Relaxed point defects in ZrNiGe (F-43m)

Each is one defect in a periodic cell, named by the atoms that it adds and removes. Nearby atoms may have rearranged, and its site needn't be the most stable one. Unless it was free, the lattice is the bulk crystal's, which may come from another functional.

Ge in place of one Ni atom (Ge37Ni35Zr36, charge +3, atomic moments summing to 0.8 μB), loosely relaxed in r2SCAN:
108
Lattice="0 -5.8565 11.713 11.713 0 5.8565 -5.8565 11.713 0" pbc="T T T"
Ni -1.457 4.385 1.447
Ge 1.459 1.531 1.469
Zr -2.926 5.842 2.927
Ge -0.002 5.89 2.928
Ge -2.928 8.753 2.922
Zr 0.004 8.797 2.933
Ge -0.097 -0.098 3.022
Zr 2.999 -0.083 2.997
Zr -0.111 3.032 3.041
Ge 3.013 3.028 3.017
Ni 1.46 -1.461 4.378
Ni -1.466 1.442 4.391
Ni 4.371 1.475 4.374
Ni 1.478 4.389 4.386
Ni -1.462 7.322 4.382
Ni 4.395 7.327 4.394
Ni 1.466 10.26 4.392
Ge -2.925 5.848 5.835
Zr -2.923 8.779 5.843
Ge -0.004 8.786 5.85
Zr -0.001 -0.002 5.891
Ge 2.921 -0.005 5.878
Zr 5.845 -0.003 5.853
Ge 8.759 -0.004 5.853
Ge -0.006 2.927 5.888
Zr 2.918 2.925 5.898
Ge 5.836 2.927 5.852
Zr 8.746 2.918 5.863
Zr 5.856 5.847 5.857
Zr 0.002 5.859 5.856
Ge 2.931 5.856 5.857
Zr 2.923 8.782 5.858
Ge 5.853 8.751 5.85
Ni 4.383 -1.464 7.314
Ni 1.462 1.461 7.333
Ni 7.303 1.458 7.317
Ni -1.461 4.39 7.315
Ni 4.388 4.388 7.32
Ni -4.386 7.318 7.305
Ni 1.464 7.323 7.316
Ni 7.324 7.31 7.318
Ni 4.401 10.253 7.324
Zr 0.012 -2.936 8.744
Ge 2.931 -2.928 8.747
Zr -2.923 5.851 8.745
Ge -0.008 -0.002 8.798
Zr 2.928 -0.003 8.794
Ge 5.835 -0.009 8.785
Zr 8.745 -0.005 8.783
Ge -2.925 2.924 8.781
Zr 0.001 2.93 8.794
Ge 2.924 2.929 8.801
Zr 5.843 2.921 8.788
Ge 8.746 2.922 8.786
Ge 0.004 5.848 8.78
Ge 5.853 5.836 8.778
Zr 2.928 5.856 8.782
Zr 5.859 8.741 8.778
Zr 0.002 8.783 8.778
Ge 2.924 8.78 8.785
Ni 7.317 -1.468 10.249
Ni 1.47 4.396 10.25
Ni 7.318 4.385 10.241
Ni -1.464 7.304 10.244
Ni 4.398 7.315 10.241
Ni 1.454 -1.471 10.258
Ni -1.466 1.464 10.251
Ni 4.387 1.463 10.255
Ni -4.388 4.397 10.254
Ge -0.087 -2.83 11.621
Zr 3.039 -2.831 11.606
Ge -2.839 5.763 11.615
Ge 5.89 -2.928 11.707
Zr 8.797 -2.931 11.709
Zr 0.005 0.042 11.719
Ge 2.928 0.032 11.715
Zr 5.859 0.002 11.714
Ge 8.78 -0.013 11.713
Zr -2.928 2.891 11.712
Ge 0.001 2.945 11.711
Zr 2.938 2.943 11.716
Ge 5.853 2.926 11.709
Zr 8.783 2.925 11.712
Zr 5.863 5.848 11.7
Zr 0.039 5.859 11.71
Ge 2.946 5.857 11.708
Ge 5.857 8.78 11.696
Ni 7.336 -4.392 13.179
Ni 4.386 -1.469 13.193
Ni 10.252 -1.467 13.178
Ni 1.465 1.484 13.18
Ni 7.32 1.464 13.175
Ni -1.472 4.401 13.169
Ni 4.402 4.399 13.18
Zr 5.896 -2.932 14.634
Ge 8.801 -2.924 14.642
Zr 2.93 0.045 14.643
Ge 5.858 -0.002 14.645
Zr 8.783 0.002 14.636
Ge 2.933 2.949 14.644
Zr 5.863 2.924 14.634
Ge 0.022 5.858 14.638
Zr 2.943 5.86 14.642
Ge 5.86 5.853 14.613
Ni 10.269 -4.384 16.121
Ni 7.32 -1.469 16.104
Zr 5.791 5.769 17.499
Ge 8.781 -0.016 17.558

One Zr vacancy (Ge36Ni36Zr35, charge -4), relaxed in r2SCAN:
107
Lattice="0 -5.8565 11.713 11.713 0 5.8565 -5.8565 11.713 0" pbc="T T T"
Ni 1.496 1.495 1.493
Ni -1.469 4.402 1.469
Ge 0.001 -0.001 2.826
Zr 2.91 0.001 2.905
Ge 5.855 -0.001 2.927
Zr 0.003 2.902 2.903
Ge 2.927 2.923 2.925
Ge -0.004 5.846 2.925
Zr 2.927 5.849 2.926
Zr -2.929 5.855 2.931
Ge -2.93 8.783 2.928
Zr 0.001 8.782 2.926
Ni 1.47 -1.465 4.403
Ni -1.467 1.471 4.405
Ni 4.4 1.468 4.396
Ni 1.464 4.394 4.397
Ni -1.46 7.318 4.397
Ni 4.386 7.31 4.388
Ni 1.456 10.245 4.387
Zr 0.004 -0.002 5.836
Ge 2.937 0.001 5.847
Ge -0.001 2.926 5.849
Zr 5.885 0.003 5.854
Ge 8.888 0 5.856
Zr -2.93 2.93 5.863
Zr 2.932 2.928 5.852
Ge 5.863 2.936 5.857
Zr 8.809 2.906 5.855
Ge -2.933 5.858 5.865
Zr 0.002 5.855 5.859
Ge 2.928 5.863 5.857
Zr 5.858 5.877 5.859
Ge 8.781 5.855 5.857
Zr -2.925 8.786 5.858
Ge 0.007 8.786 5.854
Zr 2.954 8.809 5.859
Ge 5.855 8.88 5.858
Ni 4.401 -1.458 7.318
Ni 1.467 1.467 7.318
Ni 7.311 1.472 7.328
Ni -1.462 4.393 7.32
Ni 4.389 4.396 7.324
Ni -4.388 7.326 7.311
Ni 1.462 7.318 7.323
Ni 7.322 7.31 7.328
Ni 4.364 10.22 7.35
Zr -0.003 -2.954 8.807
Ge 2.928 -2.928 8.781
Zr 5.863 -2.926 8.784
Ge -0.001 -0.009 8.775
Zr 2.932 -0.002 8.781
Ge 5.863 0.003 8.783
Zr 8.814 0.001 8.762
Ge -2.935 2.929 8.789
Zr -0.005 2.925 8.785
Ge 2.925 2.928 8.783
Zr 5.859 2.933 8.788
Ge 8.782 2.93 8.787
Zr -2.953 5.857 8.812
Ge -0.009 5.854 8.786
Zr 2.928 5.862 8.789
Ge 5.852 5.865 8.794
Ge 2.93 8.788 8.783
Zr 5.856 8.809 8.765
Ni 1.468 -1.453 10.241
Ni -1.462 1.459 10.245
Ni 4.391 1.466 10.249
Ni -4.365 4.364 10.224
Ni 1.459 4.391 10.247
Ni -1.453 7.327 10.244
Ni 7.319 -1.461 10.252
Ni 7.315 4.397 10.259
Ni 4.387 7.32 10.256
Ge -0.001 -3.032 11.711
Zr 2.905 -2.954 11.714
Ge 5.849 -2.93 11.712
Zr 8.787 -2.928 11.716
Ge 11.711 -2.928 11.713
Zr -0.004 -0.027 11.709
Ge 2.923 -0.009 11.708
Zr 5.858 -0.001 11.715
Ge 8.785 -0.001 11.706
Zr -2.952 2.947 11.713
Ge -0.012 2.918 11.71
Zr 2.923 2.926 11.715
Ge 5.85 2.931 11.721
Ge -3.035 5.855 11.713
Zr -0.022 5.854 11.715
Ge 2.915 5.854 11.72
Zr 5.852 5.86 11.739
Ni 7.314 -4.39 13.174
Ni 4.396 -1.461 13.176
Ni 10.248 -1.459 13.172
Ni 1.46 1.456 13.172
Ni 7.32 1.462 13.176
Ni -1.454 4.387 13.18
Ni 4.384 4.387 13.169
Zr 5.86 -2.931 14.642
Ge 8.784 -2.93 14.642
Ge 5.854 0.006 14.643
Zr 8.786 -0.002 14.644
Ge 2.923 2.925 14.639
Zr 5.857 2.952 14.667
Zr 2.949 5.859 14.665
Ge 5.853 5.856 14.742
Ni 10.218 -4.361 16.076
Ni 7.316 -1.457 16.105

Ni in place of one Ge atom (Ge35Ni37Zr36, charge -4), relaxed in r2SCAN:
108
Lattice="0 -5.8565 11.713 11.713 0 5.8565 -5.8565 11.713 0" pbc="T T T"
Ni 1.375 1.381 1.379
Ni -1.454 4.398 1.464
Ge 0.004 0 2.909
Ge 5.851 -0.006 2.948
Zr 2.929 0.152 2.929
Zr 0.146 2.933 2.927
Ni 2.929 2.929 2.928
Zr 2.929 5.703 2.924
Zr -2.918 5.866 2.925
Ge -0.004 5.864 2.947
Ge -2.933 8.832 2.931
Zr -0.002 8.782 2.926
Ni 1.465 -1.449 4.392
Ni -1.441 1.47 4.393
Ni -1.487 7.345 4.401
Ni 4.391 7.301 4.384
Ni 1.477 10.224 4.392
Ni 4.478 1.38 4.477
Ni 1.38 4.476 4.476
Zr 2.933 2.928 5.711
Zr 0.024 0.019 5.846
Zr -2.907 2.938 5.849
Zr 5.842 5.832 5.837
Ge 5.852 8.759 5.848
Ge -0.004 -2.919 5.858
Ge 2.947 0.001 5.861
Zr 5.892 -0.036 5.891
Ge 8.783 -0.012 5.852
Ge 0.003 2.948 5.862
Ge 5.862 2.907 5.854
Zr 8.79 2.931 5.855
Ge -2.943 5.869 5.864
Zr -0.034 5.89 5.893
Ge 2.908 5.851 5.859
Ge 8.785 5.853 5.856
Zr -2.937 8.802 5.873
Ge -0.006 8.783 5.867
Zr 2.931 8.759 5.851
Ni 4.392 -1.476 7.347
Ni 1.469 1.469 7.314
Ni 7.349 1.465 7.335
Ni -1.48 4.402 7.345
Ni 4.394 4.393 7.31
Ni -4.405 7.324 7.326
Ni 1.459 7.333 7.347
Ni 7.316 7.316 7.315
Ni 4.384 10.223 7.316
Ge 2.931 2.929 8.738
Zr -0.008 -2.923 8.796
Ge 2.918 -2.931 8.838
Zr 5.854 -2.928 8.812
Ge 0.002 0 8.786
Zr 2.927 0.002 8.788
Ge 5.867 0.004 8.784
Zr 8.813 0.005 8.786
Ge -2.927 2.925 8.786
Zr 0.007 2.927 8.784
Zr 5.875 2.937 8.769
Ge 8.836 2.935 8.784
Zr 2.929 5.849 8.782
Zr -2.936 5.865 8.805
Ge -0.008 5.86 8.808
Ge 5.856 5.858 8.775
Ge 2.93 8.78 8.787
Zr 5.864 8.788 8.786
Ni 7.347 -1.457 10.24
Ni 4.401 1.487 10.226
Ni -4.398 4.369 10.234
Ni 7.326 4.407 10.248
Ni 1.462 -1.464 10.262
Ni -1.457 1.46 10.255
Ni 1.458 4.397 10.255
Ni -1.47 7.321 10.274
Ni 4.394 7.319 10.251
Ge -0.007 -2.947 11.711
Ge 5.858 -2.911 11.718
Zr 8.782 -2.928 11.721
Zr 0.019 -0.016 11.73
Ge 2.947 0.003 11.705
Zr 5.895 0.036 11.68
Ge 8.809 0.008 11.711
Zr -2.925 2.928 11.718
Ge -0.003 2.926 11.717
Zr 2.926 2.918 11.704
Ge 5.862 2.941 11.7
Ge -2.95 5.852 11.717
Zr -0.015 5.87 11.737
Ge 2.917 5.854 11.71
Zr 5.853 5.86 11.71
Zr 2.926 -2.927 11.865
Ni 4.478 -1.38 13.093
Ni 7.31 -4.392 13.179
Ni 10.255 -1.456 13.175
Ni 1.466 1.454 13.174
Ni 7.345 1.483 13.17
Ni -1.469 4.403 13.18
Ni 4.39 4.389 13.165
Zr 5.715 -2.929 14.644
Ge 8.737 -2.933 14.638
Ge 5.86 -0.005 14.619
Zr 8.785 -0.004 14.643
Ge 2.927 2.874 14.632
Zr 5.848 2.91 14.634
Zr 2.913 5.841 14.633
Ge 5.843 5.849 14.628
Ni 10.228 -4.398 16.085
Ni 7.315 -1.464 16.103
Zr 5.823 5.817 17.533

Ni in place of one Zr atom (Ge36Ni37Zr35, charge -4), relaxed in r2SCAN:
108
Lattice="0 -5.8565 11.713 11.713 0 5.8565 -5.8565 11.713 0" pbc="T T T"
Ni 1.479 1.482 1.479
Ni -1.479 4.397 1.464
Ge -0.007 -0.004 2.833
Zr 2.903 -0.007 2.9
Zr -0.007 2.896 2.9
Ge 2.918 2.912 2.918
Ge -0.015 5.838 2.918
Zr 2.913 5.834 2.914
Zr -2.939 5.852 2.927
Ge -2.938 8.778 2.925
Zr -0.015 8.771 2.915
Ni 1.461 -1.47 4.401
Ni -1.477 1.465 4.403
Ni 4.388 1.461 4.39
Ni 1.452 4.383 4.389
Ni -1.472 7.308 4.391
Ni 4.366 7.272 4.372
Ni 1.416 10.229 4.373
Zr -0.005 -0.008 5.835
Ge 2.927 -0.005 5.841
Zr 5.873 -0.004 5.847
Ge -0.011 2.919 5.844
Zr 2.922 2.922 5.845
Ge 2.917 5.856 5.848
Ge -0.003 8.778 5.845
Zr 2.955 8.812 5.829
Ge 8.808 -0.005 5.852
Ge 5.852 2.931 5.853
Zr 8.792 2.914 5.851
Zr -0.004 5.85 5.851
Ge -2.94 5.851 5.858
Zr 5.845 5.869 5.852
Ge 8.774 5.851 5.851
Zr -2.931 8.781 5.854
Ge 5.849 8.809 5.852
Ni 4.393 -1.463 7.312
Ni 1.458 1.461 7.312
Ni 7.305 1.474 7.33
Ni -1.471 4.385 7.314
Ni 4.381 4.388 7.319
Ni -4.39 7.329 7.31
Ni 1.458 7.317 7.311
Ni 7.319 7.308 7.329
Ni 4.36 10.219 7.369
Zr -0.011 -2.945 8.795
Ge 2.924 -2.931 8.778
Ge -0.012 -0.012 8.77
Zr 2.923 -0.008 8.774
Ge 5.853 -0.005 8.779
Zr 8.796 -0.004 8.775
Ge -2.958 2.924 8.783
Zr -0.016 2.92 8.776
Ge 2.915 2.922 8.774
Zr 5.851 2.926 8.785
Ge 8.774 2.927 8.786
Ge -0.012 5.85 8.777
Zr -2.944 5.852 8.799
Zr 2.921 5.857 8.78
Ge 5.844 5.857 8.79
Zr 0.002 8.782 8.776
Ge 2.924 8.784 8.766
Zr 5.847 8.796 8.775
Ni 1.46 -1.458 10.235
Ni 7.312 -1.471 10.25
Ni -1.473 1.454 10.235
Ni 4.381 1.455 10.238
Ni -4.352 4.363 10.22
Ni 1.449 4.384 10.234
Ni -1.456 7.321 10.237
Ni 4.378 7.316 10.249
Ni 7.306 4.392 10.253
Ge -0.008 -3.027 11.707
Zr 2.9 -2.961 11.707
Ge 5.843 -2.94 11.707
Zr 8.779 -2.938 11.712
Zr -0.015 -0.032 11.701
Ge 2.913 -0.019 11.7
Zr 5.848 -0.007 11.711
Ge 8.773 -0.007 11.706
Zr -2.947 2.934 11.706
Ge -0.019 2.912 11.701
Zr 2.91 2.914 11.7
Ge 5.838 2.921 11.713
Zr 8.771 2.925 11.716
Zr -0.025 5.847 11.709
Ge 2.905 5.845 11.713
Ge -3.031 5.851 11.706
Zr 5.842 5.853 11.733
Ge 5.847 8.781 11.711
Ni 4.366 4.371 13.132
Ni 7.311 -4.401 13.174
Ni 4.386 -1.474 13.167
Ni 10.234 -1.465 13.17
Ni 1.446 1.444 13.16
Ni 7.304 1.46 13.174
Ni -1.465 4.382 13.169
Zr 5.852 -2.94 14.637
Ge 8.776 -2.949 14.64
Ge 5.841 -0.002 14.634
Zr 8.772 -0.008 14.639
Ge 2.901 2.905 14.62
Ge -0.011 5.846 14.631
Zr 5.824 2.954 14.671
Zr 2.95 5.828 14.668
Ge 5.847 5.85 14.67
Ni 10.213 -4.345 16.073
Ni 7.308 -1.464 16.098
Ni 5.067 5.078 16.793

Ge in place of one Zr atom (Ge37Ni36Zr35, charge -2), relaxed in r2SCAN:
108
Lattice="0 -5.8565 11.713 11.713 0 5.8565 -5.8565 11.713 0" pbc="T T T"
Ni 1.454 1.461 1.452
Ni -1.466 4.402 1.467
Ge 0.003 -0.004 2.919
Zr 2.921 -0.002 2.916
Zr -0.001 2.915 2.917
Ge 2.919 2.914 2.915
Zr 2.928 5.849 2.926
Zr -2.926 5.854 2.931
Ge -0.002 5.851 2.926
Ge -2.928 8.783 2.928
Zr 0.002 8.781 2.928
Ge -0.002 11.71 2.927
Ni 1.47 -1.466 4.405
Ni -1.468 1.47 4.408
Ni 4.39 1.466 4.391
Ni 1.46 4.39 4.391
Ni -1.462 7.319 4.395
Ni 4.386 7.307 4.385
Ni 1.451 10.245 4.386
Ge 0.001 -2.929 5.856
Zr 0.001 -0.001 5.866
Ge 2.926 0 5.854
Zr 5.851 0.001 5.854
Ge 8.793 -0.001 5.852
Zr -2.932 2.932 5.865
Ge -0.004 2.927 5.854
Zr 2.928 2.927 5.852
Ge 5.856 2.925 5.856
Zr 8.795 2.917 5.857
Zr 5.858 5.845 5.856
Ge -2.932 5.858 5.859
Zr 0.002 5.856 5.859
Ge 2.93 5.856 5.851
Ge 8.781 5.855 5.858
Zr -2.925 8.785 5.857
Ge 0.002 8.787 5.853
Zr 2.942 8.795 5.854
Ge 5.854 8.787 5.858
Ni 4.394 -1.462 7.322
Ni 1.465 1.472 7.322
Ni 7.311 1.47 7.326
Ni -1.467 4.395 7.325
Ni 4.39 4.39 7.321
Ni -4.387 7.327 7.31
Ni 1.467 7.325 7.319
Ni 7.325 7.307 7.327
Ni 4.401 10.264 7.307
Zr 0.001 -2.939 8.793
Ge 2.929 -2.927 8.782
Zr 5.867 -2.924 8.781
Ge -0.002 -0.001 8.783
Zr 2.931 0.002 8.784
Ge 5.858 0.002 8.783
Zr 8.799 0.002 8.775
Ge -2.944 2.941 8.799
Zr -0.003 2.932 8.786
Ge 2.927 2.929 8.782
Zr 5.857 2.929 8.786
Ge 8.782 2.928 8.786
Zr -2.938 5.861 8.799
Ge -0.003 5.858 8.786
Zr 2.931 5.862 8.781
Ge 5.856 5.859 8.78
Ge 2.942 8.796 8.772
Zr 5.86 8.797 8.774
Ni 1.468 -1.451 10.242
Ni 7.326 -1.462 10.247
Ni -1.469 1.471 10.247
Ni 4.393 1.464 10.249
Ni 1.466 4.393 10.244
Ni -1.446 7.329 10.244
Ni 4.391 7.326 10.243
Ni -4.405 4.407 10.262
Ni 7.32 4.393 10.25
Ge 0.002 -5.85 11.714
Ge 0 -2.935 11.708
Zr 2.92 -2.939 11.709
Ge 5.856 -2.93 11.711
Zr 8.791 -2.927 11.714
Zr -0.001 0.007 11.711
Ge 2.927 -0.003 11.71
Zr 5.86 -0.001 11.715
Ge 8.785 0.001 11.712
Zr -2.941 2.938 11.716
Ge -0.005 2.93 11.712
Zr 2.927 2.925 11.71
Ge 5.85 2.93 11.715
Ge -2.939 5.856 11.715
Zr 0.011 5.859 11.715
Ge 2.928 5.856 11.712
Zr 5.855 5.86 11.704
Ni 7.325 -4.387 13.178
Ni 4.394 -1.466 13.173
Ni 10.246 -1.462 13.181
Ni 1.465 1.463 13.176
Ni 7.319 1.469 13.183
Ni -1.45 4.388 13.181
Ni 4.386 4.389 13.161
Zr 5.859 -2.934 14.64
Ge 8.794 -2.938 14.649
Ge 5.852 -0.003 14.644
Zr 8.783 0 14.647
Ge 2.925 2.927 14.637
Ge 5.852 5.86 14.646
Zr 5.855 2.94 14.654
Zr 2.939 5.856 14.651
Ni 10.256 -4.399 16.117
Ni 7.322 -1.469 16.105

Ni in place of one Ge atom (Ge35Ni37Zr36, charge -3, atomic moments summing to 0.9 μB), relaxed in r2SCAN:
108
Lattice="0 -5.8565 11.713 11.713 0 5.8565 -5.8565 11.713 0" pbc="T T T"
Ni 1.389 1.421 1.397
Ni -1.462 4.402 1.463
Ge 0.004 0.003 2.915
Ge 5.856 -0.005 2.943
Zr 2.936 0.139 2.923
Zr 0.078 2.928 2.931
Ni 2.911 2.931 2.924
Zr 2.941 5.718 2.938
Zr -2.921 5.867 2.927
Ge -0.004 5.859 2.942
Ge -2.931 8.83 2.93
Zr 0 8.78 2.925
Ni 1.47 -1.444 4.388
Ni -1.454 1.465 4.397
Ni -1.48 7.339 4.399
Ni 4.39 7.3 4.386
Ni 1.473 10.229 4.393
Ni 4.464 1.413 4.464
Ni 1.393 4.438 4.458
Zr 0.019 0.015 5.85
Zr 2.939 2.934 5.76
Zr 5.847 5.837 5.843
Ge -0.001 -2.92 5.856
Ge 2.942 0.004 5.86
Zr 5.884 -0.024 5.882
Ge 8.784 -0.01 5.852
Zr -2.913 2.934 5.855
Ge 0 2.94 5.865
Ge 5.866 2.914 5.859
Zr 8.79 2.931 5.855
Ge 2.912 5.849 5.862
Ge -2.94 5.866 5.862
Zr -0.026 5.877 5.884
Ge 8.784 5.856 5.856
Zr -2.934 8.799 5.865
Ge -0.004 8.783 5.863
Zr 2.931 8.763 5.852
Ge 5.853 8.766 5.851
Ni 4.394 -1.473 7.339
Ni 1.47 1.467 7.319
Ni 7.343 1.464 7.333
Ni -1.477 4.399 7.341
Ni 4.396 4.396 7.318
Ni -4.402 7.325 7.323
Ni 1.461 7.328 7.339
Ni 7.317 7.32 7.316
Ni 4.387 10.23 7.317
Zr -0.006 -2.924 8.793
Ge 2.92 -2.929 8.82
Zr 5.857 -2.93 8.803
Ge 0.002 0 8.786
Zr 2.93 0.001 8.789
Ge 5.866 0.002 8.784
Zr 8.807 0.002 8.785
Ge -2.928 2.926 8.787
Zr 0.005 2.926 8.785
Ge 2.93 2.929 8.753
Zr 5.871 2.935 8.777
Ge 8.818 2.934 8.785
Zr -2.936 5.863 8.799
Ge -0.007 5.856 8.802
Zr 2.929 5.851 8.785
Ge 5.857 5.86 8.779
Ge 2.931 8.781 8.785
Zr 5.865 8.79 8.787
Ni 7.342 -1.46 10.24
Ni 4.399 1.48 10.235
Ni -4.398 4.375 10.238
Ni 7.325 4.404 10.25
Ni 1.463 -1.462 10.256
Ni -1.458 1.463 10.255
Ni 1.46 4.394 10.256
Ni -1.466 7.317 10.261
Ni 4.395 7.321 10.251
Ge -0.008 -2.939 11.709
Ge 5.864 -2.919 11.713
Zr 8.784 -2.929 11.719
Zr 0.014 -0.012 11.726
Ge 2.94 -0.002 11.708
Zr 5.887 0.022 11.689
Ge 8.802 0.003 11.712
Zr -2.925 2.93 11.719
Ge -0.001 2.925 11.717
Zr 2.927 2.917 11.71
Ge 5.86 2.936 11.705
Ge -2.947 5.855 11.715
Zr -0.01 5.867 11.731
Ge 2.92 5.853 11.711
Zr 5.854 5.859 11.712
Zr 2.935 -2.936 11.806
Ni 4.463 -1.415 13.105
Ni 7.314 -4.394 13.179
Ni 10.254 -1.458 13.175
Ni 1.47 1.448 13.181
Ni 7.338 1.477 13.174
Ni -1.469 4.406 13.182
Ni 4.392 4.388 13.169
Zr 5.754 -2.928 14.645
Ge 8.749 -2.933 14.637
Ge 5.863 -0.007 14.625
Zr 8.787 -0.003 14.643
Ge 2.927 2.877 14.634
Zr 5.85 2.912 14.638
Zr 2.918 5.841 14.635
Ge 5.845 5.85 14.63
Ni 10.231 -4.397 16.088
Ni 7.318 -1.462 16.104
Zr 5.83 5.831 17.542
